Relaxed surfaces of Ag3LiIn (R-3m)

Miller indices refer to the conventional cell with roughly a = 4.6 Å, c = 28.4 Å. A slab's termination, or an adsorbate's site, needn't be the most stable one. Unless it was free, the lattice is the bulk crystal's, which may come from another functional.

A (1 0 -1 10) slab with O2H added as an adsorbate (48 Ag, 1 H, 16 In, 16 Li and 2 O atoms), relaxed in RPBE with the first 40 atoms held:
83
Lattice="9.528 0 0 0 16.8515 0 0 0 21.7608" pbc="T T F"
In 2.382 16.758 5.711
In 7.146 16.758 5.711
Li 2.382 6.913 5.99
Li 7.146 6.913 5.99
In 2.382 10.126 6.014
In 7.146 10.126 6.014
Ag 0 11.782 6.037
Ag 4.764 11.782 6.037
Ag 0 1.555 6.075
Ag 4.764 1.555 6.075
Li 2.382 3.346 6.118
Li 7.146 3.346 6.118
Ag 2.382 13.429 6.074
Ag 7.146 13.429 6.074
Ag 0 15.108 6.063
Ag 4.764 15.108 6.063
Ag 0 5.378 6.24
Ag 4.764 5.378 6.24
Ag 0 8.393 6.221
Ag 4.764 8.393 6.221
Ag 2.382 5.129 8.334
Ag 7.146 5.129 8.334
Ag 0 0 8.438
Ag 4.764 0 8.438
In 0 3.41 8.383
In 4.764 3.41 8.383
Ag 2.382 8.426 8.438
Ag 7.146 8.426 8.438
Li 0 10.131 8.41
Li 4.764 10.131 8.41
Ag 2.382 15.177 8.423
Ag 7.146 15.177 8.423
Ag 2.382 1.674 8.454
Ag 7.146 1.674 8.454
Li 0 6.721 8.466
Li 4.764 6.721 8.466
Ag 2.382 11.722 8.542
Ag 7.146 11.722 8.542
In 0 13.442 8.494
In 4.764 13.442 8.494
Ag 0.011 8.465 10.592
Ag 4.773 8.51 10.611
Li 2.377 13.388 10.649
Ag 2.342 3.457 10.671
Ag 7.202 3.479 10.661
Li 7.168 9.99 10.74
Ag 4.753 11.603 10.746
Li 7.103 13.418 10.663
Ag 0.018 5.077 10.822
In 7.132 6.749 10.793
In 2.415 6.761 10.785
Li 2.343 10.013 10.772
In 2.394 0.022 10.921
Ag 4.766 4.987 10.868
Ag 9.476 11.806 10.922
Ag 0.003 15.092 10.923
In 7.13 16.846 10.927
Ag 4.773 1.827 10.979
Ag 4.764 15.05 10.99
Ag 9.511 1.694 11.149
Ag 7.095 11.698 12.889
Ag 2.251 11.768 12.935
Ag 2.486 14.713 12.855
Ag 6.882 14.7 12.929
Li 4.69 0.056 13.14
Ag 2.323 1.966 13.109
Ag 7.071 1.989 13.076
Ag 4.684 6.8 13.147
Ag 2.321 5.124 13.204
Ag 7.042 5.115 13.216
Ag 9.434 6.768 13.185
Ag 7.056 8.404 13.249
In 4.658 9.997 13.23
In 9.452 9.955 13.195
Li 4.676 13.113 13.168
Ag 2.293 8.378 13.265
In 9.46 3.548 13.617
Li 0.021 16.828 13.566
In 4.686 3.495 13.674
Li 9.457 13.593 13.734
O 8.802 15.286 14.328
O 9.457 14.583 15.511
H 8.694 14.508 16.114

A (1 0 -1 10) slab with O2H added as an adsorbate (48 Ag, 1 H, 16 In, 16 Li and 2 O atoms), relaxed in RPBE with the first 40 atoms held:
83
Lattice="9.528 0 0 0 16.8515 0 0 0 21.7608" pbc="T T F"
In 2.382 16.758 5.711
In 7.146 16.758 5.711
Li 2.382 6.913 5.99
Li 7.146 6.913 5.99
In 2.382 10.126 6.014
In 7.146 10.126 6.014
Ag 0 11.782 6.037
Ag 4.764 11.782 6.037
Ag 0 1.555 6.075
Ag 4.764 1.555 6.075
Li 2.382 3.346 6.118
Li 7.146 3.346 6.118
Ag 2.382 13.429 6.074
Ag 7.146 13.429 6.074
Ag 0 15.108 6.063
Ag 4.764 15.108 6.063
Ag 0 5.378 6.24
Ag 4.764 5.378 6.24
Ag 0 8.393 6.221
Ag 4.764 8.393 6.221
Ag 2.382 5.129 8.334
Ag 7.146 5.129 8.334
Ag 0 0 8.438
Ag 4.764 0 8.438
In 0 3.41 8.383
In 4.764 3.41 8.383
Ag 2.382 8.426 8.438
Ag 7.146 8.426 8.438
Li 0 10.131 8.41
Li 4.764 10.131 8.41
Ag 2.382 15.177 8.423
Ag 7.146 15.177 8.423
Ag 2.382 1.674 8.454
Ag 7.146 1.674 8.454
Li 0 6.721 8.466
Li 4.764 6.721 8.466
Ag 2.382 11.722 8.542
Ag 7.146 11.722 8.542
In 0 13.442 8.494
In 4.764 13.442 8.494
Ag 2.336 3.475 10.633
Ag 4.748 8.499 10.583
Ag 9.52 8.475 10.589
Li 2.362 13.376 10.643
Ag 7.166 3.433 10.687
Li 7.152 13.411 10.678
Ag 4.765 5.006 10.836
Ag 9.5 5.074 10.813
In 2.386 6.744 10.793
In 7.116 6.766 10.78
Li 2.372 9.982 10.753
Li 7.139 9.986 10.764
Ag 4.767 11.626 10.761
Ag 9.51 11.612 10.757
In 2.397 0.019 10.853
In 7.111 0.013 10.943
Ag 4.753 15.1 11.081
Ag 9.526 15.165 11.102
Ag 9.526 1.687 11.232
Ag 4.749 1.781 11.184
Ag 2.381 11.69 12.921
Ag 7.15 11.711 12.925
Ag 2.398 14.59 12.853
Ag 7.138 14.702 12.924
Ag 7.131 1.959 13.143
Ag 2.403 2.192 13.086
Ag 4.767 6.812 13.137
Ag 2.39 5.159 13.225
Ag 7.153 5.18 13.203
Ag 0.012 6.812 13.161
In 4.775 9.975 13.209
In 9.526 9.969 13.208
Li 4.783 13.148 13.185
Li 9.515 13.159 13.172
Ag 2.389 8.41 13.255
Ag 7.151 8.395 13.274
Li 4.278 0.014 13.58
In 9.488 3.616 13.631
In 4.817 3.628 13.701
Li 0.586 0.018 13.773
O 2.429 16.747 14.213
O 1.73 16.662 15.575
H 2.001 0.663 15.968

A (1 0 -1 10) slab (48 Ag, 16 In and 16 Li atoms), relaxed in RPBE with the first 40 atoms held:
80
Lattice="9.528 0 0 0 16.8515 0 0 0 21.7608" pbc="T T F"
In 2.382 16.758 5.711
In 7.146 16.758 5.711
Li 2.382 6.913 5.99
Li 7.146 6.913 5.99
In 2.382 10.126 6.014
In 7.146 10.126 6.014
Ag 0 11.782 6.037
Ag 4.764 11.782 6.037
Ag 0 1.555 6.075
Ag 4.764 1.555 6.075
Li 2.382 3.346 6.118
Li 7.146 3.346 6.118
Ag 2.382 13.429 6.074
Ag 7.146 13.429 6.074
Ag 0 15.108 6.063
Ag 4.764 15.108 6.063
Ag 0 5.378 6.24
Ag 4.764 5.378 6.24
Ag 0 8.393 6.221
Ag 4.764 8.393 6.221
Ag 2.382 5.129 8.334
Ag 7.146 5.129 8.334
Ag 0 0 8.438
Ag 4.764 0 8.438
In 0 3.41 8.383
In 4.764 3.41 8.383
Ag 2.382 8.426 8.438
Ag 7.146 8.426 8.438
Li 0 10.131 8.41
Li 4.764 10.131 8.41
Ag 2.382 15.177 8.423
Ag 7.146 15.177 8.423
Ag 2.382 1.674 8.454
Ag 7.146 1.674 8.454
Li 0 6.721 8.466
Li 4.764 6.721 8.466
Ag 2.382 11.722 8.542
Ag 7.146 11.722 8.542
In 0 13.442 8.494
In 4.764 13.442 8.494
Ag 4.751 8.49 10.611
Ag 9.515 8.486 10.611
Ag 2.352 3.485 10.67
Ag 7.126 3.485 10.67
Li 2.357 13.382 10.681
Li 7.129 13.382 10.681
Ag 4.742 5.039 10.849
Ag 9.506 5.051 10.842
In 2.368 6.757 10.791
In 7.126 6.757 10.792
Li 2.366 9.996 10.772
Li 7.131 9.996 10.771
Ag 4.745 11.641 10.783
Ag 9.509 11.636 10.782
In 2.362 16.848 10.911
In 7.108 16.848 10.911
Ag 4.736 1.818 10.995
Ag 9.5 1.795 10.979
Ag 4.735 15.026 11
Ag 9.498 15.051 10.994
Ag 2.348 11.732 12.946
Ag 7.115 11.73 12.946
Ag 2.35 14.725 12.907
Ag 7.114 14.724 12.908
Li 4.729 0.025 13.14
Li 9.492 0.033 13.145
Ag 2.348 1.941 13.078
Ag 7.102 1.942 13.078
Ag 2.34 5.11 13.211
Ag 7.106 5.109 13.211
Ag 4.724 6.785 13.172
Ag 9.487 6.786 13.17
In 4.727 9.984 13.224
In 9.493 9.981 13.226
Li 4.732 13.209 13.215
Li 9.496 13.214 13.202
Ag 2.344 8.391 13.264
Ag 7.107 8.393 13.264
In 4.723 3.505 13.64
In 9.488 3.496 13.619
